Relaxed structures: amorphous Fe57Co16Ni16Nb11

A learned potential made each cell by melting and quenching, and DFT then relaxed it at 0 K.

A cell of the glass, with its volume free (Co15Fe56Nb11Ni16), relaxed in r2SCAN:
98
Lattice="10.6556 0 0 0 10.6556 0 0 0 10.6556" pbc="T T T"
Fe 6.707 4.731 0.025
Co 0.292 5.146 0.04
Fe 0.879 0.797 0.087
Fe 7.81 0.271 0.183
Ni 5.445 1.302 0.27
Co 3.711 10.278 0.513
Fe 1.808 9.017 0.607
Co 8.204 8.635 0.702
Fe 3.026 1.916 0.835
Ni 8.709 6.212 0.844
Ni 7.357 2.665 0.903
Fe 0.055 7.482 0.912
Fe 4.072 7.955 1.054
Fe 6.432 7.025 1.267
Fe 4.486 5.577 1.369
Fe 9.039 4.063 1.51
Fe 2.57 4.336 1.485
Ni 10.206 9.893 1.576
Fe 0.732 2.941 1.832
Fe 4.995 3.18 1.822
Fe 5.9 9.543 1.76
Co 2.397 6.716 2.225
Ni 0.137 5.594 2.341
Nb 9.409 1.535 2.384
Fe 1.645 0.41 2.461
Fe 4.378 0.723 2.58
Fe 6.663 1.245 2.589
Ni 6.202 4.972 2.732
Fe 8.112 10.022 2.856
Fe 9.462 7.991 3.033
Fe 1.042 8.579 3.023
Fe 3.372 9.222 3.011
Fe 2.948 2.519 3.16
Nb 8.441 5.596 3.438
Fe 7.15 7.795 3.435
Fe 4.859 7.21 3.48
Ni 7.606 3.179 3.735
Fe 1.653 4.448 3.842
Fe 10.04 3.687 3.894
Ni 3.934 4.968 3.881
Co 10.28 10.423 3.999
Fe 5.825 9.726 4.092
Ni 0.897 1.843 4.385
Fe 5.241 2.967 4.363
Fe 2.428 7.221 4.482
Fe 0.173 6.134 4.67
Ni 4.014 0.641 4.976
Co 6.626 1.128 5.011
Co 6.326 5.372 5.037
Fe 1.944 10.058 4.961
Fe 8.993 1.728 5.128
Ni 8.756 7.179 5.294
Fe 0.096 8.513 5.3
Fe 2.906 3.011 5.424
Fe 4.082 8.791 5.417
Nb 8.281 9.672 5.476
Fe 6.39 7.714 5.784
Ni 8.753 4.767 5.908
Fe 4.338 6.478 5.953
Co 2.264 5.319 6.082
Fe 7.037 3.204 6.31
Nb 0.338 3.624 6.305
Ni 10.53 0.432 6.476
Fe 4.563 4.237 6.506
Fe 5.817 10.021 6.57
Fe 2.128 1.173 6.716
Nb 2.09 7.929 6.935
Fe 10.435 6.414 7.001
Nb 4.86 1.863 7.118
Fe 7.53 0.886 7.357
Co 3.542 10.112 7.354
Fe 9.046 2.624 7.524
Co 8.108 7.049 7.454
Fe 10.139 8.904 7.579
Co 2.672 3.388 7.804
Nb 6.246 5.412 7.812
Co 5.132 8.008 7.828
Fe 3.399 5.94 8.206
Fe 0.685 2.015 8.389
Fe 1.1 5.119 8.49
Nb 7.713 9.214 8.585
Fe 1.418 10.16 8.63
Ni 9.495 0.507 8.755
Nb 8.9 4.772 8.764
Fe 5.369 0.116 8.944
Fe 6.92 2.559 9.1
Co 3.084 1.217 9.184
Ni 1.159 7.588 9.212
Fe 3.437 8.606 9.337
Fe 9.555 7.176 9.389
Co 7.242 6.933 9.668
Nb 4.35 3.707 9.812
Ni 4.922 6.474 9.888
Co 10.176 9.361 10.012
Fe 1.697 3.327 10.095
Nb 9.683 2.624 10.227
Fe 5.809 8.804 10.192
Fe 2.504 6.215 10.523

A cell of the glass, with its volume free (Co17Fe58Nb11Ni16), relaxed in r2SCAN:
102
Lattice="10.7869 0 0 0 10.7869 0 0 0 10.7869" pbc="T T T"
Fe 3.224 2.381 0.204
Nb 6.663 4.872 0.29
Co 8.731 6.967 0.34
Fe 1.641 8.947 0.292
Fe 9.452 4.427 0.382
Nb 5.83 1.89 0.663
Fe 3.676 0.135 0.793
Fe 9.947 9.041 0.753
Fe 8.027 0.241 0.878
Fe 2.052 4.777 0.936
Fe 1.115 0.382 1.126
Fe 0.236 6.644 1.151
Fe 8.015 2.929 1.377
Fe 7.122 8.504 1.431
Ni 4.377 4.192 1.462
Co 5.63 6.698 1.585
Fe 3.076 6.813 1.599
Fe 10.175 2.039 1.948
Ni 4.09 8.839 1.855
Ni 5.786 10.599 2.194
Fe 2.112 2.368 2.266
Fe 0.167 4.307 2.344
Fe 8.353 5.643 2.257
Fe 9.595 10.513 2.529
Nb 1.063 8.856 2.711
Co 4.529 1.938 2.784
Fe 9.411 7.871 2.991
Ni 7.319 1.481 3.098
Fe 3.281 10.626 3.144
Nb 6.264 4.021 3.185
Fe 1.517 6.149 3.321
Co 0.81 0.621 3.502
Fe 8.955 3.565 3.584
Ni 4.48 6.243 3.6
Fe 7.622 9.711 3.582
Ni 5.322 8.872 3.792
Nb 3.152 4.116 3.875
Nb 6.899 7.002 4.01
Fe 3.033 8.111 4.095
Ni 9.503 1.458 4.237
Fe 9.989 5.784 4.171
Fe 0.668 2.863 4.251
Co 5.65 0.486 4.53
Ni 2.869 1.523 4.618
Fe 9.952 9.624 4.745
Fe 5.001 2.647 5.117
Co 7.988 5.127 5.13
Fe 1.546 9.949 5.096
Fe 0.684 7.452 5.196
Ni 7.944 0.333 5.41
Fe 7.371 2.639 5.414
Co 3.002 6.154 5.543
Fe 3.996 10.014 5.512
Fe 1.054 4.859 5.575
Co 8.813 7.78 5.593
Fe 5.589 5.003 5.714
Fe 4.839 7.582 5.842
Fe 6.758 9.073 5.957
Fe 10.464 0.64 6.247
Co 9.913 3.274 6.172
Ni 1.566 2.358 6.361
Fe 2.504 8.306 6.551
Fe 3.806 1.326 6.796
Fe 6.924 6.653 6.948
Fe 6.141 0.464 6.961
Nb 3.445 4.187 7.001
Fe 10.749 8.851 7.05
Nb 9.876 5.911 7.076
Fe 7.743 4.228 7.249
Fe 1.855 10.751 7.283
Co 8.565 10.055 7.36
Fe 8.492 1.765 7.568
Fe 5.813 2.777 7.559
Fe 1.573 6.361 7.676
Fe 4.095 9.639 7.835
Fe 0.931 4.01 7.89
Fe 4.126 6.807 8.029
Fe 8.487 7.941 8.15
Fe 0.241 1.753 8.291
Co 6.272 9.061 8.303
Ni 5.825 5.14 8.419
Co 2.716 2.271 8.601
Co 9.581 3.659 8.728
Ni 1.845 8.742 8.714
Ni 7.249 0.531 9.17
Fe 4.699 0.848 9.177
Fe 8.272 5.692 9.176
Nb 10.371 10.398 9.292
Co 2.687 4.592 9.402
Fe 7.401 3.096 9.497
Fe 10.549 7.667 9.48
Fe 2.219 0.235 9.641
Ni 4.827 3.435 9.666
Co 0.22 5.391 9.738
Co 6.457 7.234 9.796
Ni 8.098 9.212 10.047
Fe 2.11 6.786 10.09
Nb 4.104 8.527 10.196
Co 9.187 1.815 10.296
Fe 4.381 5.869 10.389
Nb 0.782 2.816 10.524
Ni 5.927 10.033 10.659

A cell of the glass, with its volume free (Co15Fe56Nb11Ni16), relaxed in r2SCAN:
98
Lattice="10.6504 0 0 0 10.6504 0 0 0 10.6504" pbc="T T T"
Nb 10.107 4.974 0.028
Ni 6.79 5.045 0.079
Fe 2.044 0.526 0.202
Fe 6.497 8.022 0.379
Fe 4.548 10.183 0.511
Fe 9.232 0.323 0.641
Fe 2.214 5.79 0.584
Fe 6.5 1.145 0.701
Ni 0.588 9.29 0.704
Fe 2.684 8.239 1.033
Fe 7.985 3.139 1.068
Fe 8.339 6.546 1.237
Fe 5.517 3.424 1.336
Nb 4.851 6.231 1.3
Ni 10.198 2.768 1.583
Fe 3.262 3.958 1.729
Co 0.279 6.927 1.688
Fe 4.17 1.401 1.909
Ni 1.858 2.116 1.912
Fe 9.073 8.99 1.917
Co 0.954 4.623 2.235
Fe 6.729 10.051 2.341
Fe 0.286 0.332 2.36
Co 2.599 10.236 2.449
Fe 4.664 8.623 2.488
Ni 9.254 4.896 2.57
Ni 6.804 5.156 2.579
Fe 8.6 1.242 2.724
Ni 7.116 7.676 2.827
Fe 2.899 6.46 2.898
Ni 6.217 1.84 3.01
Co 0.909 8.667 3.129
Fe 4.636 4.18 3.63
Fe 9.489 7.265 3.646
Fe 0.284 2.328 3.699
Fe 4.652 0.061 3.992
Fe 3.01 1.964 4.039
Fe 5.274 6.601 3.975
Nb 7.75 3.408 4.128
Fe 2.127 4.226 4.134
Fe 9.54 9.962 4.051
Fe 1.153 6.546 4.441
Fe 1.407 0.106 4.605
Fe 10.302 4.482 4.609
Fe 6.094 8.804 4.565
Co 7.698 6.078 4.697
Nb 7.383 0.391 4.921
Nb 3.118 8.643 4.87
Fe 5.315 2.12 5.212
Ni 9.328 1.978 5.315
Fe 3.388 6.062 5.402
Ni 0.285 8.592 5.483
Fe 8.183 8.464 5.755
Co 3.465 3.59 5.927
Nb 5.818 4.633 5.865
Fe 9.934 6.457 5.937
Nb 1.097 2.372 6.161
Fe 3.321 0.977 6.287
Fe 5.557 7.253 6.409
Fe 10.104 10.554 6.366
Fe 1.357 4.901 6.558
Fe 9.039 4.182 6.667
Nb 5.456 10.125 6.714
Ni 1.774 9.968 7.022
Nb 7.221 2.217 7.091
Fe 7.782 6.296 7.055
Nb 1.544 7.414 7.305
Co 3.78 8.315 7.445
Fe 3.907 5.377 7.641
Ni 8.088 10.433 7.639
Fe 9.693 1.87 7.729
Fe 4.792 2.542 7.715
Ni 9.54 8.169 7.732
Ni 2.68 3.271 8.186
Fe 6.434 4.668 8.222
Fe 10.132 5.856 8.246
Fe 7.039 8.421 8.265
Co 0.3 3.641 8.414
Co 3.654 0.27 8.55
Co 1.514 1.268 8.626
Fe 5.931 0.532 8.979
Co 8.499 3.846 9.04
Co 1.83 5.333 8.971
Nb 10.382 10.157 9.043
Co 5.624 6.652 9.11
Fe 8.042 6.398 9.349
Co 4.964 8.945 9.343
Ni 2.275 9.241 9.422
Ni 8.149 1.441 9.468
Fe 3.36 7.071 9.526
Fe 6.278 2.885 9.709
Fe 4.221 4.524 9.911
Fe 0.787 7.35 9.889
Fe 10.335 2.11 10.066
Fe 4.002 2.026 10.198
Co 7.48 9.894 10.174
Fe 9.219 8.163 10.305
Fe 1.751 3.362 10.494

A cell of the glass, with its volume free (Co17Fe58Nb11Ni16), relaxed in r2SCAN:
102
Lattice="10.7825 0 0 0 10.7825 0 0 0 10.7825" pbc="T T T"
Fe 2.481 7.046 0.044
Fe 5.447 10.105 0.083
Co 6.001 1.491 0.347
Co 8.606 4.789 0.281
Fe 5.014 7.82 0.388
Fe 7.872 0.046 0.55
Ni 9.722 9.355 0.469
Fe 6.324 3.926 0.563
Fe 4.407 5.475 0.691
Fe 1.197 10.266 0.691
Fe 3.495 0.801 1.048
Ni 0.431 5.556 1.055
Fe 10.393 3.035 1.229
Fe 9.059 6.995 1.196
Nb 2.311 3.785 1.429
Ni 8.064 2.531 1.477
Fe 7.12 8.518 1.603
Ni 0.746 7.986 1.735
Fe 3.135 9.002 1.731
Co 9.791 0.533 2.008
Fe 1.248 1.467 2.243
Fe 6.694 5.985 2.166
Fe 5.056 2.331 2.308
Fe 2.608 6.256 2.264
Fe 9.079 4.745 2.505
Fe 5.31 10.081 2.48
Co 4.684 7.348 2.694
Fe 7.336 0.809 2.828
Fe 9.226 8.906 2.8
Co 4.646 4.743 2.934
Ni 0.875 9.959 3.101
Fe 6.966 3.58 3.385
Fe 3.087 0.046 3.524
Fe 9.378 2.39 3.456
Fe 3.021 2.47 3.638
Nb 0.268 6.316 3.576
Fe 0.597 3.593 3.659
Fe 8.536 6.793 3.812
Ni 2.363 8.117 3.8
Fe 6.521 8.116 3.84
Co 5.252 1.058 4.345
Fe 2.557 4.941 4.26
Nb 9.502 0.029 4.441
Fe 6.426 5.702 4.597
Co 4.465 9.275 4.663
Co 6.9 10.211 4.704
Fe 1.199 1.133 4.777
Fe 9.066 4.541 4.839
Ni 10.734 8.52 4.799
Fe 4.125 6.671 4.905
Fe 7.473 1.865 5.074
Nb 4.754 3.581 5.249
Fe 8.473 8.568 5.497
Co 2.185 3.055 5.816
Fe 0.647 4.808 5.804
Ni 1.64 7.053 5.851
Nb 1.943 9.59 5.871
Fe 3.588 1.094 6.001
Nb 10.162 2.443 5.994
Fe 9.923 6.617 6
Co 7.279 3.901 6.142
Fe 6.112 7.933 6.153
Co 7.777 6.255 6.58
Fe 8.074 0.094 6.72
Fe 5.412 10.261 6.661
Ni 10.548 10.678 6.703
Fe 5.782 1.863 6.944
Fe 5.457 5.473 6.891
Co 3.932 7.937 6.884
Nb 2.95 5.414 7.174
Ni 9.524 4.522 7.321
Co 1.684 1.231 7.393
Fe 10.494 8.43 7.435
Fe 8.089 2.26 7.662
Ni 7.765 8.737 7.741
Ni 3.228 10.078 7.846
Fe 1.19 3.518 7.875
Co 3.71 2.955 7.968
Fe 0.515 6.047 7.982
Co 1.981 7.942 8.307
Fe 10.312 1.718 8.434
Ni 6.362 6.955 8.471
Nb 7.476 4.564 8.72
Fe 8.94 6.734 8.704
Fe 5.263 9 8.756
Fe 6.785 0.263 8.88
Fe 0.887 10.168 8.907
Fe 9.164 10.357 9.016
Ni 5.966 2.656 9.114
Ni 4.025 6.915 9.114
Fe 4.32 0.869 9.152
Fe 4.899 4.79 9.177
Nb 10.524 4.204 9.743
Co 2.402 4.803 9.744
Nb 1.841 1.895 9.973
Fe 8.273 2.272 10.009
Nb 0.162 7.55 10.059
Fe 7.529 8.644 10.06
Fe 3.099 9.455 10.102
Ni 4.1 3.005 10.58
Fe 6.858 6.328 10.639
Co 10.264 1.05 10.654
